Relaxed surfaces of Sc2In4O9 (P-3c1)

Miller indices refer to the conventional cell with roughly a = 5.5 Å, c = 14.7 Å. A slab's termination, or an adsorbate's site, needn't be the most stable one. Unless it was free, the lattice is the bulk crystal's, which may come from another functional.

A (0001) slab (8 In, 18 O and 4 Sc atoms), relaxed in r2SCAN:
30
Lattice="5.4413 0 0 -2.7207 4.7123 0 0 0 28.7462" pbc="T T F"
In 0 3.142 8.148
O 3.661 0.165 8.312
O 1.034 1.459 8.312
O 3.468 3.088 8.312
Sc 0 0 9.235
In 2.721 1.571 9.691
O -0.805 1.404 10.716
O 1.908 3.313 10.716
O -1.102 4.708 10.716
In 0 3.142 11.652
Sc 0 0 12.241
O 0.773 1.687 13.162
O -1.646 3.199 13.162
O 0.873 4.538 13.162
In 2.721 1.571 14.009
In 0 3.142 14.737
O 1.848 0.174 15.584
O 4.367 1.513 15.584
O 1.948 3.025 15.584
Sc 0 0 16.505
In 2.721 1.571 17.094
O 3.823 0.004 18.03
O 0.813 1.399 18.03
O 3.526 3.309 18.03
In 0 3.142 19.055
Sc 0 0 19.511
O -0.747 1.625 20.434
O 1.687 3.253 20.434
O -0.94 4.547 20.434
In 2.721 1.571 20.598

A (01-12) slab (24 In, 54 O and 12 Sc atoms), relaxed in r2SCAN:
90
Lattice="5.4413 0 0 0 17.3135 0 0 0 25.2368" pbc="T T F"
O 0.809 2.057 7.506
O 0.92 7.853 7.549
O 1.912 10.714 7.506
O 1.8 16.509 7.549
O 1.909 4.988 7.578
O 0.812 13.644 7.578
In 2.609 1.12 7.902
In 0.119 4.005 7.895
Sc 2.572 6.867 7.906
In 0.112 9.777 7.902
In 2.602 12.662 7.895
Sc 0.149 15.523 7.906
O 3.834 8.493 8.525
O 4.328 17.149 8.525
O 3.797 2.767 8.578
O 4.331 5.609 8.557
O 4.365 11.424 8.578
O 3.831 14.265 8.557
Sc 2.735 4.344 9.444
Sc 5.427 13.001 9.444
In 5.411 1.423 9.466
In 5.425 7.202 9.466
In 2.751 10.079 9.466
In 2.737 15.859 9.466
O 1.97 6.415 9.834
O 0.751 15.071 9.834
O 1.912 0.642 9.936
O 0.885 3.526 9.892
O 0.809 9.299 9.936
O 1.835 12.183 9.892
O 4.562 1.642 11.416
O 3.522 4.531 11.381
O 4.662 7.436 11.444
O 3.6 10.299 11.416
O 4.64 13.188 11.381
O 3.5 16.093 11.444
Sc 2.702 0.804 11.801
In 5.441 3.703 11.794
In 2.742 6.597 11.795
Sc 0.019 9.461 11.801
In 2.721 12.36 11.794
In 5.42 15.254 11.795
O 1.627 2.372 12.601
O 1.094 5.324 12.636
O 1.594 8.176 12.618
O 1.094 11.028 12.601
O 1.627 13.981 12.636
O 1.126 16.833 12.618
In 5.42 1.098 13.442
In 2.721 3.992 13.443
Sc 0.019 6.891 13.436
In 2.742 9.755 13.442
In 5.441 12.649 13.443
Sc 2.702 15.548 13.436
O 3.5 0.259 13.792
O 3.6 6.053 13.821
O 4.662 8.916 13.792
O 4.562 14.71 13.821
O 4.64 3.164 13.856
O 3.522 11.821 13.856
O 1.835 4.169 15.345
O 0.809 7.053 15.301
O 0.885 12.826 15.345
O 1.912 15.71 15.301
O 0.751 1.281 15.403
O 1.97 9.938 15.403
In 2.737 0.493 15.77
Sc 5.427 3.351 15.793
In 2.751 6.273 15.771
In 5.425 9.15 15.77
Sc 2.735 12.008 15.793
In 5.411 14.93 15.771
O 3.831 2.087 16.679
O 4.365 4.928 16.659
O 3.834 7.86 16.712
O 4.331 10.744 16.679
O 3.797 13.585 16.659
O 4.328 16.516 16.712
Sc 0.149 0.829 17.331
In 2.602 3.69 17.342
In 0.112 6.575 17.335
Sc 2.572 9.486 17.331
In 0.119 12.347 17.342
In 2.609 15.232 17.335
O 0.812 2.708 17.659
O 1.912 5.638 17.731
O 0.92 8.5 17.688
O 1.909 11.364 17.659
O 0.809 14.295 17.731
O 1.8 17.156 17.688

A (01-11) slab (24 In, 54 O and 12 Sc atoms), relaxed in r2SCAN:
90
Lattice="5.4413 0 0 -2.7207 15.2689 0 0 0 28.7077" pbc="T T F"
O 2.041 4.55 7.453
O 4.238 2.312 7.824
In 0.2 3.841 7.763
O 0.907 7.349 8.279
Sc 2.584 6.361 8.413
O -1.025 15.015 8.544
In 0.048 0.809 8.599
O 4.312 5.043 8.757
O 1.946 10.111 8.938
Sc 2.902 3.425 9.135
In 0.127 9.163 9.104
O 1.029 2.641 9.379
O 3.825 7.748 9.392
In 2.635 11.902 9.807
O 0.85 12.911 9.772
In -0.001 6.324 10.043
O 1.942 5.345 10.066
O -1.055 10.552 10.179
Sc -0.088 14.641 10.249
O 4.457 0.463 10.363
In 2.764 9.047 10.718
O -1.632 13.252 10.93
O 0.813 8.158 10.961
O 3.565 3.188 11.053
In 0.026 2.287 11.312
Sc 0.027 11.89 11.435
O 1.586 0.766 11.645
O 1.856 10.913 11.632
In 2.742 5.036 12.027
O -0.784 5.95 11.956
In 2.66 14.58 12.143
O 0.735 13.738 12.303
O 1.116 3.604 12.54
O 3.606 8.703 12.645
Sc 0.026 7.831 12.833
In 2.698 2.053 12.947
O 4.636 1.24 13.1
O 1.604 6.347 13.245
O -0.798 11.514 13.341
In 2.729 10.609 13.526
Sc 0.016 4.924 13.734
O 3.604 3.996 13.817
O 1.103 9.122 13.973
O -1.974 14.316 14.128
In -0.034 13.434 14.229
In 2.755 7.653 14.479
O -0.747 6.77 14.58
O 1.618 11.964 14.734
O 1.837 1.821 14.891
Sc -0.016 0.894 14.974
In -0.008 10.477 15.181
O 3.518 9.572 15.366
O 1.116 14.739 15.462
O 0.805 4.577 15.608
In 2.743 3.765 15.761
Sc 2.695 13.256 15.874
O -0.885 12.383 16.063
O 4.325 2.213 16.167
O 1.986 7.348 16.405
In 0.061 6.506 16.564
In 2.699 0.781 16.681
O -1.936 15.136 16.752
O 3.855 5.052 17.063
O 0.864 10.173 17.075
Sc 2.694 9.196 17.272
In -0.026 3.531 17.395
O 1.877 2.629 17.654
O 1.907 12.928 17.746
O -1.088 7.834 17.777
In -0.044 12.039 17.99
O 0.984 5.354 18.345
Sc 2.809 6.445 18.458
O -1.666 10.534 18.529
O 3.499 0.472 18.641
In 2.721 14.762 18.665
O 1.871 8.175 18.936
In 0.086 9.184 18.901
O 4.412 3.177 19.329
O -1.104 13.339 19.316
Sc 2.539 2.392 19.573
In 2.594 11.923 19.604
O 0.775 10.975 19.77
O 1.129 0.774 19.95
In -0.048 5.008 20.108
O 3.746 6.071 20.164
Sc 0.137 14.725 20.294
O 1.814 13.738 20.429
In -0.2 1.976 20.945
O 1.204 3.505 20.884
O 3.4 1.268 21.255

A (11-20) slab (32 In, 72 O and 16 Sc atoms), relaxed in r2SCAN:
120
Lattice="9.4246 0 0 0 14.5235 0 0 0 25.3446" pbc="T T F"
O 0 3.631 7.488
O 6.163 8.296 7.633
O 3.261 13.489 7.633
O 0.202 8.425 7.843
O 9.223 13.361 7.843
O 3.399 3.642 7.902
O 6.025 3.62 7.902
O 2.983 8.456 7.932
O 6.442 13.329 7.932
Sc 4.688 2.222 8.634
In 1.546 2.945 8.579
In 7.879 4.317 8.579
Sc 4.737 5.04 8.634
In 7.828 7.69 8.582
Sc 4.764 9.172 8.571
Sc 4.661 12.614 8.571
In 1.597 14.096 8.582
In 7.858 0.261 8.659
In 1.566 7.001 8.659
In 1.587 9.899 8.653
In 7.838 11.887 8.653
O 6.076 10.844 9.229
O 3.349 10.942 9.229
O 2.932 1.299 9.325
O 6.493 5.962 9.325
O 0.19 1.242 9.356
O 9.235 6.02 9.356
O 6.257 1.244 9.636
O 3.168 6.017 9.636
O 0 10.893 9.655
O 4.712 3.631 10.241
O 1.528 8.477 10.365
O 7.897 13.309 10.365
O 4.902 8.43 10.474
O 4.523 13.355 10.474
O 1.349 3.643 10.581
O 8.076 3.619 10.581
O 7.724 8.477 10.565
O 1.701 13.308 10.565
In 6.265 10.03 11.244
In 3.159 11.756 11.244
In 3.103 0.37 11.277
Sc 0.033 2.095 11.291
In 6.317 2.764 11.346
In 3.108 4.498 11.346
Sc 9.392 5.167 11.291
In 6.322 6.891 11.277
In 3.171 7.585 11.341
Sc 9.397 9.364 11.346
Sc 0.027 12.422 11.346
In 6.253 14.2 11.341
O 4.861 1.245 12.13
O 7.74 1.212 12.078
O 1.685 6.05 12.078
O 4.564 6.017 12.13
O 1.379 10.89 12.067
O 8.045 10.896 12.067
O 1.519 1.218 12.396
O 7.906 6.044 12.396
O 4.712 10.893 12.396
O 0 3.631 12.948
O 6.231 8.479 12.948
O 3.193 13.306 12.948
O 0.149 8.507 13.214
O 9.276 13.279 13.214
O 3.333 3.634 13.277
O 6.092 3.628 13.277
O 3.028 8.474 13.267
O 6.397 13.311 13.267
In 7.883 0.323 14.003
Sc 4.685 2.102 13.999
Sc 4.74 5.16 13.999
In 1.541 6.939 14.003
In 1.604 10.026 13.998
In 7.82 11.76 13.998
In 1.553 2.768 14.101
In 7.872 4.494 14.101
In 7.815 7.632 14.068
Sc 4.745 9.356 14.054
Sc 4.679 12.429 14.054
In 1.61 14.153 14.068
O 3.011 1.216 14.779
O 6.413 6.046 14.779
O 3.363 10.88 14.763
O 6.061 10.905 14.763
O 0.189 1.169 14.871
O 9.235 6.093 14.871
O 6.24 1.215 14.98
O 3.185 6.047 14.98
O 0 10.893 15.103
O 4.712 3.631 15.69
O 1.545 8.506 15.709
O 7.88 13.279 15.709
O 4.902 8.503 15.989
O 7.644 8.561 16.019
O 1.78 13.224 16.019
O 4.522 13.282 15.989
O 1.364 3.582 16.115
O 8.061 3.68 16.115
In 6.299 2.637 16.691
In 3.126 4.625 16.691
In 3.146 7.523 16.686
Sc 9.4 9.484 16.711
Sc 0.024 12.302 16.711
In 6.279 14.263 16.686
In 3.116 0.428 16.763
Sc 0.052 1.91 16.774
Sc 9.373 5.352 16.774
In 6.309 6.834 16.763
In 6.258 10.207 16.766
In 3.167 11.579 16.766
O 7.695 1.195 17.413
O 1.73 6.067 17.413
O 1.313 10.882 17.442
O 8.112 10.903 17.442
O 4.914 1.163 17.501
O 4.51 6.099 17.501
O 1.451 1.034 17.712
O 7.974 6.228 17.712
O 4.712 10.893 17.857
